Relaxed structures: Fm-3m BaO(100) on P-4m2 InGaP2(100) [zincblende (110)]

3 cells of BaO(100) on 2 of InGaP2(100), with [011] along [010]; the film is strained by +2.1% and −2.4% in the plane and +0.3% along its normal. The learned potential PET-MAD placed the film on the substrate, for up to three pairs of terminations. DFT then relaxed up to 6 Å on each side of the interface, with the rest of the substrate held and the rest of the film rigid, and the same atoms of each slab alone.

The interface (21 Ba, 12 Ga, 12 In, 21 O and 24 P atoms), relaxed in r2SCAN+rVV10:
90
Lattice="3.9847 0 0 0 11.4185 0 0 0 56" pbc="T T F"
P 3.98 1.449 7.132
P 3.98 7.159 7.132
Ga 1.989 2.497 7.827
Ga 1.989 8.206 7.827
In 0.002 0.016 9.269
In 0.002 5.725 9.269
P 1.992 4.179 9.444
P 1.992 9.888 9.444
P 0.002 1.523 11.353
Ga 1.995 2.837 11.418
P 0.002 7.232 11.353
Ga 1.995 8.547 11.418
In 0 0 13.376
P 1.992 4.161 13.376
In 0 5.709 13.376
P 1.992 9.87 13.376
P 0 1.548 15.368
Ga 1.992 2.855 15.368
P 0 7.257 15.368
Ga 1.992 8.564 15.368
In 0 0 17.361
P 1.992 4.161 17.361
In 0 5.709 17.361
P 1.992 9.87 17.361
P 0 1.548 19.353
Ga 1.992 2.855 19.353
P 0 7.257 19.353
Ga 1.992 8.564 19.353
In 0 0 21.345
P 1.992 4.161 21.345
In 0 5.709 21.345
P 1.992 9.87 21.345
P 0 1.548 23.338
Ga 1.992 2.855 23.338
P 0 7.257 23.338
Ga 1.992 8.564 23.338
P 1.992 4.245 25.249
In 0 11.36 25.274
In 0 5.793 25.43
P 1.993 9.804 25.355
P 0.002 1.639 27.173
Ga 1.994 2.949 27.195
Ga 1.993 8.503 27.386
P 0.001 7.19 27.586
In 0.001 11.21 28.776
P 1.995 3.919 29.265
P 1.992 9.865 29.362
In 0.003 5.419 29.581
O 0.003 5.911 31.672
Ba 2.006 7.841 32.065
Ba 2.012 0.08 32.322
Ba 2.013 3.751 32.335
O 0.011 2.011 32.581
O 0.006 9.61 32.567
O 2.007 3.961 35.047
Ba 0.016 5.804 35.049
O 2.007 7.589 34.961
O 2.008 0.077 35.058
Ba 0.019 1.939 35.124
Ba 0.019 9.561 35.062
Ba 2.01 0.071 37.837
O 0.018 1.974 37.837
Ba 2.01 3.877 37.837
O 0.018 5.78 37.837
Ba 2.01 7.683 37.837
O 0.018 9.586 37.837
O 2.01 0.071 40.602
Ba 0.018 1.974 40.602
O 2.01 3.877 40.602
Ba 0.018 5.78 40.602
O 2.01 7.683 40.602
Ba 0.018 9.586 40.602
Ba 2.01 0.071 43.368
O 0.018 1.974 43.368
Ba 2.01 3.877 43.368
O 0.018 5.78 43.368
Ba 2.01 7.683 43.368
O 0.018 9.586 43.368
Ba 0.02 1.979 46.149
Ba 0.02 5.785 46.149
Ba 0.02 9.591 46.149
O 2.003 0.077 46.209
O 2.003 3.883 46.209
O 2.003 7.689 46.209
O 0.013 1.967 48.739
O 0.013 5.774 48.739
O 0.013 9.58 48.739
Ba 2.009 0.07 48.879
Ba 2.009 3.877 48.879
Ba 2.009 7.683 48.879

The strained slab of Fm-3m BaO(100) alone (21 Ba and 21 O atoms), relaxed in r2SCAN+rVV10:
42
Lattice="3.9847 0 0 0 11.4185 0 0 0 30.24" pbc="T T F"
Ba 2.016 0.071 6.85
Ba 2.016 3.878 6.85
Ba 2.016 7.684 6.85
O 0.022 1.973 6.989
O 0.022 5.779 6.989
O 0.022 9.585 6.989
O 2.015 0.073 9.497
O 2.015 3.879 9.497
O 2.015 7.685 9.497
Ba 0.024 1.974 9.579
Ba 0.024 5.78 9.579
Ba 0.024 9.586 9.579
Ba 2.017 0.071 12.354
O 0.024 1.974 12.354
Ba 2.017 3.877 12.354
O 0.024 5.78 12.354
Ba 2.017 7.683 12.354
O 0.024 9.586 12.354
O 2.017 0.071 15.12
Ba 0.024 1.974 15.12
O 2.017 3.877 15.12
Ba 0.024 5.78 15.12
O 2.017 7.683 15.12
Ba 0.024 9.586 15.12
Ba 2.017 0.071 17.885
O 0.024 1.974 17.885
Ba 2.017 3.877 17.885
O 0.024 5.78 17.885
Ba 2.017 7.683 17.885
O 0.024 9.586 17.885
O 2.009 0.077 20.727
Ba 0.027 1.979 20.666
O 2.009 3.883 20.727
Ba 0.027 5.785 20.666
O 2.009 7.689 20.727
Ba 0.027 9.591 20.666
O 0.02 1.967 23.256
O 0.02 5.773 23.256
O 0.02 9.579 23.256
Ba 2.016 0.07 23.397
Ba 2.016 3.877 23.397
Ba 2.016 7.683 23.397

The interface (21 Ba, 12 Ga, 12 In, 21 O and 24 P atoms), relaxed in r2SCAN+rVV10:
90
Lattice="3.9847 0 0 0 11.4185 0 0 0 56" pbc="T T F"
P 1.987 3.951 7.138
P 1.987 9.66 7.138
In 3.978 5.305 7.705
In 3.978 11.014 7.705
Ga 1.994 2.845 9.249
Ga 1.994 8.554 9.249
P 0.001 1.534 9.278
P 0.001 7.243 9.278
P 1.992 4.134 11.278
In 0.001 5.697 11.31
P 1.992 9.843 11.278
In 0.001 11.406 11.31
P 0 1.548 13.279
Ga 1.992 2.855 13.279
P 0 7.257 13.279
Ga 1.992 8.564 13.279
In 0 0 15.271
P 1.992 4.161 15.271
In 0 5.709 15.271
P 1.992 9.87 15.271
P 0 1.548 17.264
Ga 1.992 2.855 17.264
P 0 7.257 17.264
Ga 1.992 8.564 17.264
In 0 0 19.256
P 1.992 4.161 19.256
In 0 5.709 19.256
P 1.992 9.87 19.256
P 0 1.548 21.248
Ga 1.992 2.855 21.248
P 0 7.257 21.248
Ga 1.992 8.564 21.248
In 0 0 23.241
P 1.992 4.161 23.241
In 0 5.709 23.241
P 1.992 9.87 23.241
P 3.981 1.604 25.209
Ga 1.99 8.5 25.151
Ga 1.988 2.91 25.308
P 3.982 7.194 25.275
P 1.987 9.951 27.018
In 3.98 0.076 27.201
In 3.978 5.6 27.282
P 1.985 4.067 27.452
Ga 1.978 8.303 28.59
P 3.977 1.291 29.335
P 3.97 7.29 29.297
Ga 1.982 2.561 29.552
O 1.983 3.27 31.299
Ba 3.966 5.107 31.811
Ba 3.95 8.759 32.271
Ba 3.902 1.004 32.36
O 1.961 6.859 32.487
O 1.933 10.751 32.587
O 3.942 4.8 35.016
Ba 1.958 6.766 34.994
O 3.939 8.72 35.025
O 3.939 1.198 35.073
Ba 1.945 3.041 35.103
Ba 1.939 10.567 35.122
Ba 3.939 1.106 37.825
O 1.947 3.009 37.825
Ba 3.939 4.912 37.825
O 1.947 6.815 37.825
Ba 3.939 8.718 37.825
O 1.947 10.621 37.825
O 3.939 1.106 40.591
Ba 1.947 3.009 40.591
O 3.939 4.912 40.591
Ba 1.947 6.815 40.591
O 3.939 8.718 40.591
Ba 1.947 10.621 40.591
Ba 3.939 1.106 43.356
O 1.947 3.009 43.356
Ba 3.939 4.912 43.356
O 1.947 6.815 43.356
Ba 3.939 8.718 43.356
O 1.947 10.621 43.356
Ba 1.949 3.014 46.137
Ba 1.949 6.82 46.137
Ba 1.949 10.626 46.137
O 3.932 1.112 46.198
O 3.932 4.918 46.198
O 3.932 8.725 46.198
O 1.943 3.002 48.727
O 1.943 6.809 48.727
O 1.943 10.615 48.727
Ba 3.938 1.106 48.867
Ba 3.938 4.912 48.867
Ba 3.938 8.718 48.867
